Relaxed crystal structures

YTaPt6 (P4/mmm), relaxed in r2SCAN:
{"group": "P4/mmm", "cell": {"a": 4.03, "c": 8.077}, "sites": [["Y", "1a", 0, 0, 0], ["Ta", "1b", 0, 0, 0.5], ["Pt", "1c", 0.5, 0.5, 0], ["Pt", "1d", 0.5, 0.5, 0.5], ["Pt", "4i", 0, 0.5, 0.2658]]}

Zr8Pt24B (P4mm), no spin, relaxed in r2SCAN:
{"group": "P4mm", "cell": {"a": 8.019, "c": 8.277}, "sites": [["B", "1a", 0, 0, 0.0785], ["Zr", "4d", 0.2431, 0.2431, 0.2501], ["Zr", "4d", 0.2545, 0.2545, 0.7479], ["Pt", "4e", 0.2533, 0, -0.0124], ["Pt", "4f", 0.2499, 0.5, 0.0021], ["Pt", "4e", 0.2618, 0, 0.5122], ["Pt", "4f", 0.252, 0.5, 0.4955], ["Pt", "1a", 0, 0, 0.3186], ["Pt", "1a", 0, 0, 0.7399], ["Pt", "1b", 0.5, 0.5, 0.2466], ["Pt", "1b", 0.5, 0.5, 0.7497], ["Pt", "2c", 0.5, 0, 0.25], ["Pt", "2c", 0.5, 0, 0.751]]}

Y8Ta8Pt48C (I4mm), no spin, relaxed in r2SCAN:
{"group": "I4mm", "cell": {"a": 11.369, "c": 16.449}, "sites": [["C", "2a", 0, 0, 0.0817], ["Y", "8d", 0.2439, 0, 0.0002], ["Y", "8d", 0.2515, 0, 0.5007], ["Ta", "8d", 0.2532, 0, 0.2547], ["Ta", "8d", 0.2517, 0, 0.7471], ["Pt", "2a", 0, 0, 0.9636], ["Pt", "2a", 0, 0, 0.5008], ["Pt", "4b", 0, 0.5, 0.0004], ["Pt", "8c", 0.2496, 0.2496, -0.0002], ["Pt", "2a", 0, 0, 0.2608], ["Pt", "2a", 0, 0, 0.7459], ["Pt", "4b", 0, 0.5, 0.2497], ["Pt", "8c", 0.2476, 0.2476, 0.2491], ["Pt", "8c", 0.1216, 0.1216, 0.1403], ["Pt", "8c", 0.1261, 0.1261, 0.6321], ["Pt", "16e", 0.1238, 0.3731, 0.1326], ["Pt", "8c", 0.1265, 0.1265, 0.3698], ["Pt", "8c", 0.1278, 0.1278, 0.8583], ["Pt", "16e", 0.1259, 0.3761, 0.3674]]}

Y8Ta8Pt48O (I4mm), no spin, relaxed in r2SCAN:
{"group": "I4mm", "cell": {"a": 11.401, "c": 16.42}, "sites": [["O", "2a", 0, 0, 0.0742], ["Y", "8d", 0.2408, 0, 0.0012], ["Y", "8d", 0.2512, 0, 0.5006], ["Ta", "8d", 0.2517, 0, 0.254], ["Ta", "8d", 0.2519, 0, 0.7478], ["Pt", "2a", 0, 0, 0.9519], ["Pt", "2a", 0, 0, 0.5008], ["Pt", "4b", 0, 0.5, -0.0001], ["Pt", "8c", 0.2491, 0.2491, 0.0003], ["Pt", "2a", 0, 0, 0.256], ["Pt", "2a", 0, 0, 0.7482], ["Pt", "4b", 0, 0.5, 0.25], ["Pt", "8c", 0.2484, 0.2484, 0.2487], ["Pt", "8c", 0.1265, 0.1265, 0.1424], ["Pt", "8c", 0.1255, 0.1255, 0.6327], ["Pt", "16e", 0.1237, 0.3748, 0.1325], ["Pt", "8c", 0.1259, 0.1259, 0.3692], ["Pt", "8c", 0.1306, 0.1306, 0.8574], ["Pt", "16e", 0.1252, 0.3759, 0.3676]]}
